Relaxed structures: I41/amd ThCl4(101) on Pbcn AlTaO4(001)

2 cells of ThCl4(101) on 2 of AlTaO4(001), with [010] along [100]; the film is strained by +5.0% and −0.6% in the plane and −1.0% along its normal. The learned potential PET-MAD placed the film on the substrate, for up to three pairs of terminations. DFT then relaxed up to 6 Å on each side of the interface, with the rest of the substrate held and the rest of the film rigid, and the same atoms of each slab alone.

The interface (32 Al, 64 Cl, 128 O, 32 Ta and 16 Th atoms), relaxed in r2SCAN+rVV10:
272
Lattice="8.925 0 0 0 11.259 0 0 0 56" pbc="T T F"
O 1.744 3.396 7.454
O 6.207 3.396 7.454
O 0.492 9.025 7.454
O 4.954 9.025 7.454
O 1.119 0.545 7.592
O 5.582 0.545 7.592
O 1.109 6.174 7.592
O 5.572 6.174 7.592
Al 2.145 4.87 8.403
Al 6.608 4.87 8.403
Al 0.086 10.501 8.402
Al 4.548 10.501 8.402
Ta 2.061 1.855 8.47
Ta 6.524 1.855 8.47
Ta 0.169 7.485 8.47
Ta 4.632 7.485 8.47
O 3.493 0.641 9.08
O 7.955 0.641 9.08
O 3.2 6.27 9.08
O 7.662 6.27 9.08
O 3.365 3.549 9.245
O 7.828 3.549 9.245
O 3.328 9.179 9.242
O 7.79 9.179 9.242
O 1.022 2.076 10.015
O 5.485 2.076 10.015
O 1.209 4.95 9.987
O 5.671 4.95 9.987
O 1.209 7.707 10.016
O 5.672 7.707 10.016
O 1.023 10.581 9.985
O 5.486 10.581 9.985
Al 4.437 0.712 10.767
Al 8.9 0.712 10.767
Ta 4.416 3.757 10.817
Ta 8.878 3.757 10.817
Al 2.254 6.342 10.768
Al 6.717 6.342 10.768
Ta 2.278 9.386 10.815
Ta 6.74 9.386 10.815
O 3.459 2.095 11.575
O 7.921 2.095 11.575
O 3.277 5.021 11.626
O 7.739 5.021 11.626
O 3.236 7.724 11.574
O 7.699 7.724 11.574
O 3.417 10.649 11.625
O 7.879 10.649 11.625
O 1.04 0.651 12.343
O 5.503 0.651 12.343
O 1.191 6.28 12.345
O 5.654 6.28 12.345
O 1.25 3.51 12.376
O 5.712 3.51 12.376
O 0.983 9.14 12.377
O 5.446 9.14 12.377
Ta 2.231 1.894 13.177
Ta 6.694 1.894 13.177
Al 2.231 4.899 13.177
Al 6.694 4.899 13.177
Ta 0 7.524 13.177
Ta 4.463 7.524 13.177
Al 0 10.529 13.177
Al 4.463 10.529 13.177
O 3.424 0.643 14.001
O 7.886 0.643 14.001
O 3.242 3.522 13.976
O 7.704 3.522 13.976
O 3.27 6.272 14.001
O 7.732 6.272 14.001
O 3.452 9.151 13.976
O 7.915 9.151 13.976
O 1.193 4.987 14.727
O 5.655 4.987 14.727
O 1.039 10.616 14.727
O 5.501 10.616 14.727
O 1.01 2.108 14.751
O 5.473 2.108 14.751
O 1.221 7.738 14.751
O 5.683 7.738 14.751
Al 0 0.73 15.551
Al 4.463 0.73 15.551
Ta 0 3.735 15.551
Ta 4.463 3.735 15.551
Al 2.231 6.36 15.551
Al 6.694 6.36 15.551
Ta 2.231 9.365 15.551
Ta 6.694 9.365 15.551
O 3.452 2.108 16.351
O 7.915 2.108 16.351
O 3.27 4.987 16.375
O 7.732 4.987 16.375
O 3.242 7.738 16.351
O 7.704 7.738 16.351
O 3.424 10.616 16.375
O 7.886 10.616 16.375
O 1.039 0.643 17.101
O 5.501 0.643 17.101
O 1.221 3.522 17.125
O 5.683 3.522 17.125
O 1.193 6.272 17.101
O 5.655 6.272 17.101
O 1.01 9.151 17.125
O 5.473 9.151 17.125
Ta 2.231 1.894 17.925
Ta 6.694 1.894 17.925
Al 2.231 4.899 17.925
Al 6.694 4.899 17.925
Ta 0 7.524 17.925
Ta 4.463 7.524 17.925
Al 0 10.529 17.925
Al 4.463 10.529 17.925
O 3.424 0.643 18.75
O 7.886 0.643 18.75
O 3.242 3.522 18.725
O 7.704 3.522 18.725
O 3.27 6.272 18.75
O 7.732 6.272 18.75
O 3.452 9.151 18.725
O 7.915 9.151 18.725
O 1.01 2.108 19.5
O 5.473 2.108 19.5
O 1.193 4.987 19.476
O 5.655 4.987 19.476
O 1.221 7.738 19.5
O 5.683 7.738 19.5
O 1.039 10.616 19.476
O 5.501 10.616 19.476
Al 0 0.73 20.3
Al 4.463 0.73 20.3
Ta 0 3.735 20.3
Ta 4.463 3.735 20.3
Al 2.231 6.36 20.3
Al 6.694 6.36 20.3
Ta 2.231 9.365 20.3
Ta 6.694 9.365 20.3
O 3.472 2.126 21.083
O 7.944 2.121 21.099
O 3.272 4.987 21.126
O 7.739 4.978 21.14
O 3.222 7.755 21.084
O 7.674 7.75 21.1
O 3.421 10.616 21.127
O 7.879 10.607 21.14
O 1.042 0.603 21.848
O 5.653 6.233 21.849
O 5.518 0.627 21.851
O 1.232 3.536 21.888
O 5.705 3.52 21.901
O 1.177 6.258 21.852
O 0.989 9.15 21.901
O 5.463 9.166 21.888
Ta 2.184 1.877 22.641
Ta 4.51 7.507 22.641
Ta 6.665 1.892 22.685
Al 2.212 4.919 22.691
Al 6.714 4.876 22.708
Ta 0.028 7.522 22.685
Al 4.481 10.549 22.691
Al 8.905 10.506 22.709
O 3.459 0.701 23.448
O 3.235 6.331 23.448
O 7.9 0.659 23.476
O 7.78 3.506 23.546
O 3.257 3.561 23.459
O 7.718 6.289 23.475
O 7.838 9.136 23.546
O 3.437 9.19 23.459
O 1.106 2.079 24.221
O 5.589 7.707 24.221
O 5.624 2.076 24.284
O 1.239 4.993 24.338
O 5.722 4.969 24.3
O 1.07 7.705 24.284
O 0.972 10.598 24.301
O 5.454 10.622 24.339
Al 8.882 0.677 24.997
Al 4.391 0.813 25.03
Ta 4.295 3.808 25.029
Al 6.737 6.306 24.996
Al 2.302 6.443 25.029
Ta 2.398 9.438 25.028
Ta 8.912 3.752 25.113
Ta 6.706 9.381 25.114
O 7.813 5.031 25.79
O 3.361 5.179 25.774
O 7.806 10.662 25.788
O 3.333 10.807 25.776
O 3.854 2.253 25.948
O 2.838 7.882 25.948
O 8.657 2.009 26.201
O 6.962 7.637 26.2
Cl 1.298 4.118 27.362
Cl 5.396 9.745 27.361
Cl 5.606 4.62 27.665
Cl 1.079 10.252 27.671
Cl 6.653 1.357 28.342
Cl 0.038 6.985 28.349
Th 0.488 1.772 28.431
Th 6.203 7.395 28.428
Cl 3.264 1.53 28.838
Cl 3.434 7.192 28.844
Th 5.362 3.158 30.173
Th 1.31 8.797 30.182
Cl 8.281 3.44 30.274
Cl 7.319 9.064 30.278
Cl 0.55 0.258 30.696
Cl 3.068 4.169 30.678
Cl 6.121 5.877 30.693
Cl 3.591 9.801 30.746
Cl 5.757 0.83 31.517
Cl 0.972 6.457 31.517
Cl 5.524 3.616 33.001
Cl 1.061 9.245 33.001
Cl 1.123 4.074 33.525
Cl 5.585 9.704 33.525
Cl 2.831 0.869 33.893
Cl 8.332 0.864 33.911
Cl 3.869 6.494 33.911
Cl 7.293 6.498 33.893
Th 5.574 1.254 34.334
Th 1.112 6.883 34.334
Th 1.106 2.453 35.693
Th 5.568 8.082 35.693
Cl 3.849 2.835 36.133
Cl 7.271 2.857 36.108
Cl 2.808 8.486 36.108
Cl 8.312 8.464 36.133
Cl 1.103 5.257 36.501
Cl 5.566 10.887 36.501
Cl 1.142 0.089 37.029
Cl 5.604 5.718 37.029
Cl 1.061 2.902 38.566
Cl 5.524 8.532 38.566
Cl 5.585 3.361 39.09
Cl 1.123 8.99 39.09
Cl 3.869 0.15 39.476
Cl 7.293 0.155 39.457
Cl 2.831 5.785 39.457
Cl 8.332 5.78 39.476
Th 1.112 0.54 39.899
Th 5.574 6.17 39.899
Th 5.568 1.739 41.258
Th 1.106 7.368 41.258
Cl 2.808 2.143 41.673
Cl 8.312 2.121 41.698
Cl 3.849 7.751 41.698
Cl 7.271 7.773 41.673
Cl 5.566 4.544 42.066
Cl 1.103 10.173 42.066
Cl 1.142 5.005 42.593
Cl 5.604 10.634 42.593
Cl 5.544 2.119 44.146
Cl 1.082 7.748 44.146
Cl 1.111 2.646 44.558
Cl 5.574 8.276 44.558
Cl 3.834 4.919 44.986
Cl 7.325 4.918 44.98
Cl 2.863 10.548 44.98
Cl 8.296 10.548 44.986
Th 1.116 5.385 45.511
Th 5.578 11.015 45.511
Th 1.115 0.872 46.599
Th 5.577 6.501 46.599
Cl 3.879 1.343 47.202
Cl 7.273 1.351 47.196
Cl 2.81 6.98 47.196
Cl 8.342 6.972 47.202
Cl 1.117 3.559 47.675
Cl 5.579 9.188 47.675
Cl 5.56 4.828 48.523
Cl 1.097 10.458 48.523

The slab of Pbcn AlTaO4(001) alone (32 Al, 128 O and 32 Ta atoms), relaxed in r2SCAN+rVV10:
192
Lattice="8.925 0 0 0 11.259 0 0 0 32" pbc="T T F"
O 1.744 3.396 6.715
O 6.207 3.396 6.715
O 0.492 9.025 6.716
O 4.954 9.025 6.716
O 1.119 0.545 6.854
O 5.582 0.545 6.854
O 1.109 6.174 6.854
O 5.572 6.174 6.854
Ta 2.061 1.855 7.732
Ta 6.524 1.855 7.732
Al 2.145 4.87 7.665
Al 6.608 4.87 7.665
Ta 0.169 7.485 7.732
Ta 4.632 7.485 7.732
Al 0.086 10.501 7.663
Al 4.548 10.501 7.663
O 3.493 0.641 8.342
O 7.955 0.641 8.342
O 3.2 6.27 8.342
O 7.662 6.27 8.342
O 3.365 3.549 8.507
O 7.828 3.549 8.507
O 3.328 9.179 8.504
O 7.79 9.179 8.504
O 1.209 4.95 9.249
O 5.671 4.95 9.249
O 1.023 10.581 9.247
O 5.486 10.581 9.247
O 1.022 2.076 9.277
O 5.485 2.076 9.277
O 1.209 7.707 9.277
O 5.672 7.707 9.277
Al 4.437 0.712 10.029
Al 8.9 0.712 10.029
Al 2.254 6.342 10.03
Al 6.717 6.342 10.03
Ta 4.416 3.757 10.079
Ta 8.878 3.757 10.079
Ta 2.278 9.386 10.077
Ta 6.74 9.386 10.077
O 3.459 2.095 10.837
O 7.921 2.095 10.837
O 3.236 7.724 10.836
O 7.699 7.724 10.836
O 3.277 5.021 10.888
O 7.739 5.021 10.888
O 3.417 10.649 10.887
O 7.879 10.649 10.887
O 1.04 0.651 11.605
O 5.503 0.651 11.605
O 1.25 3.51 11.638
O 5.712 3.51 11.638
O 1.191 6.28 11.607
O 5.654 6.28 11.607
O 0.983 9.14 11.638
O 5.446 9.14 11.638
Ta 2.231 1.894 12.438
Ta 6.694 1.894 12.438
Al 2.231 4.899 12.438
Al 6.694 4.899 12.438
Ta 0 7.524 12.438
Ta 4.463 7.524 12.438
Al 0 10.529 12.438
Al 4.463 10.529 12.438
O 3.242 3.522 13.238
O 7.704 3.522 13.238
O 3.452 9.151 13.238
O 7.915 9.151 13.238
O 3.424 0.643 13.263
O 7.886 0.643 13.263
O 3.27 6.272 13.263
O 7.732 6.272 13.263
O 1.01 2.108 14.013
O 5.473 2.108 14.013
O 1.193 4.987 13.989
O 5.655 4.987 13.989
O 1.221 7.738 14.013
O 5.683 7.738 14.013
O 1.039 10.616 13.989
O 5.501 10.616 13.989
Al 0 0.73 14.813
Al 4.463 0.73 14.813
Ta 0 3.735 14.813
Ta 4.463 3.735 14.813
Al 2.231 6.36 14.813
Al 6.694 6.36 14.813
Ta 2.231 9.365 14.813
Ta 6.694 9.365 14.813
O 3.452 2.108 15.613
O 7.915 2.108 15.613
O 3.27 4.987 15.637
O 7.732 4.987 15.637
O 3.242 7.738 15.613
O 7.704 7.738 15.613
O 3.424 10.616 15.637
O 7.886 10.616 15.637
O 1.039 0.643 16.363
O 5.501 0.643 16.363
O 1.221 3.522 16.387
O 5.683 3.522 16.387
O 1.193 6.272 16.363
O 5.655 6.272 16.363
O 1.01 9.151 16.387
O 5.473 9.151 16.387
Ta 2.231 1.894 17.187
Ta 6.694 1.894 17.187
Al 2.231 4.899 17.187
Al 6.694 4.899 17.187
Ta 0 7.524 17.187
Ta 4.463 7.524 17.187
Al 0 10.529 17.187
Al 4.463 10.529 17.187
O 3.424 0.643 18.011
O 7.886 0.643 18.011
O 3.242 3.522 17.987
O 7.704 3.522 17.987
O 3.27 6.272 18.011
O 7.732 6.272 18.011
O 3.452 9.151 17.987
O 7.915 9.151 17.987
O 1.193 4.987 18.737
O 5.655 4.987 18.737
O 1.039 10.616 18.737
O 5.501 10.616 18.737
O 1.01 2.108 18.762
O 5.473 2.108 18.762
O 1.221 7.738 18.762
O 5.683 7.738 18.762
Al 0 0.73 19.562
Al 4.463 0.73 19.562
Ta 0 3.735 19.562
Ta 4.463 3.735 19.562
Al 2.231 6.36 19.562
Al 6.694 6.36 19.562
Ta 2.231 9.365 19.562
Ta 6.694 9.365 19.562
O 3.478 2.121 20.356
O 7.94 2.121 20.356
O 3.272 4.983 20.398
O 7.735 4.983 20.398
O 3.216 7.75 20.356
O 7.679 7.75 20.356
O 3.422 10.613 20.398
O 7.884 10.613 20.398
O 1.046 0.607 21.109
O 5.508 0.607 21.109
O 1.186 6.236 21.109
O 5.648 6.236 21.109
O 1.225 3.531 21.16
O 5.688 3.531 21.161
O 1.006 9.161 21.161
O 5.468 9.161 21.161
Ta 2.185 1.873 21.923
Ta 6.648 1.873 21.923
Ta 0.046 7.502 21.923
Ta 4.508 7.502 21.923
Al 2.206 4.915 21.971
Al 6.669 4.915 21.971
Al 0.025 10.545 21.971
Al 4.488 10.545 21.971
O 3.258 3.551 22.719
O 7.72 3.551 22.719
O 3.436 9.181 22.719
O 7.899 9.181 22.719
O 3.443 0.675 22.751
O 7.905 0.675 22.75
O 3.251 6.304 22.75
O 7.714 6.304 22.751
O 1.135 2.086 23.493
O 5.597 2.086 23.493
O 1.097 7.715 23.493
O 5.559 7.715 23.493
O 1.255 4.992 23.641
O 5.718 4.991 23.641
O 0.976 10.621 23.641
O 5.437 10.62 23.641
Al 4.381 0.759 24.328
Al 8.843 0.758 24.329
Ta 4.292 3.777 24.272
Ta 8.754 3.776 24.271
Al 2.312 6.388 24.328
Al 6.775 6.388 24.329
Ta 2.402 9.406 24.272
Ta 6.864 9.406 24.271
O 3.341 5.084 25.141
O 7.804 5.084 25.141
O 3.353 10.714 25.141
O 7.814 10.714 25.141
O 3.968 2.23 25.274
O 8.431 2.23 25.274
O 2.725 7.86 25.274
O 7.187 7.86 25.274

The strained slab of I41/amd ThCl4(101) alone (64 Cl and 16 Th atoms), relaxed in r2SCAN+rVV10:
80
Lattice="8.925 0 0 0 11.259 0 0 0 34.56" pbc="T T F"
Cl 1.114 3.841 6.561
Cl 5.568 9.478 6.568
Cl 5.558 5.093 7.412
Cl 1.096 10.723 7.412
Cl 3.861 1.68 7.898
Cl 7.269 1.701 7.88
Cl 2.806 7.329 7.882
Cl 8.322 7.312 7.894
Th 1.1 2.161 8.472
Th 5.562 7.79 8.473
Th 5.562 3.278 9.558
Th 1.099 8.907 9.558
Cl 2.847 3.744 10.093
Cl 8.277 3.736 10.11
Cl 3.813 9.364 10.112
Cl 7.309 9.371 10.095
Cl 1.102 0.392 10.518
Cl 5.566 6.021 10.519
Cl 5.592 0.92 10.937
Cl 1.125 6.549 10.936
Cl 5.522 3.659 12.49
Cl 1.06 9.289 12.49
Cl 1.121 4.117 13.014
Cl 5.584 9.747 13.014
Cl 2.83 0.912 13.382
Cl 8.33 0.907 13.4
Cl 3.868 6.537 13.4
Cl 7.292 6.542 13.382
Th 5.573 1.297 13.823
Th 1.111 6.927 13.823
Th 1.104 2.496 15.182
Th 5.567 8.125 15.182
Cl 3.848 2.878 15.622
Cl 7.269 2.9 15.597
Cl 2.807 8.53 15.597
Cl 8.31 8.508 15.622
Cl 1.102 5.301 15.99
Cl 5.564 10.93 15.99
Cl 1.14 0.132 16.518
Cl 5.603 5.762 16.518
Cl 1.06 2.946 18.055
Cl 5.522 8.575 18.055
Cl 5.584 3.404 18.579
Cl 1.121 9.033 18.579
Cl 7.292 0.199 18.946
Cl 2.83 5.828 18.946
Cl 3.868 0.194 18.965
Cl 8.33 5.823 18.965
Th 1.111 0.584 19.388
Th 5.573 6.213 19.388
Th 5.567 1.782 20.747
Th 1.104 7.412 20.747
Cl 2.807 2.187 21.162
Cl 8.31 2.165 21.187
Cl 3.848 7.794 21.187
Cl 7.269 7.816 21.162
Cl 5.564 4.587 21.555
Cl 1.102 10.217 21.555
Cl 1.14 5.048 22.082
Cl 5.603 10.678 22.082
Cl 5.543 2.162 23.635
Cl 1.08 7.791 23.635
Cl 1.11 2.69 24.047
Cl 5.573 8.319 24.047
Cl 3.832 4.962 24.475
Cl 7.324 4.962 24.469
Cl 2.861 10.591 24.469
Cl 8.295 10.592 24.475
Th 1.114 5.429 25
Th 5.577 11.058 25
Th 1.113 0.915 26.088
Th 5.576 6.545 26.088
Cl 3.878 1.386 26.691
Cl 7.271 1.394 26.686
Cl 2.809 7.024 26.686
Cl 8.34 7.016 26.691
Cl 1.115 3.602 27.164
Cl 5.578 9.232 27.164
Cl 5.559 4.872 28.012
Cl 1.096 10.501 28.012
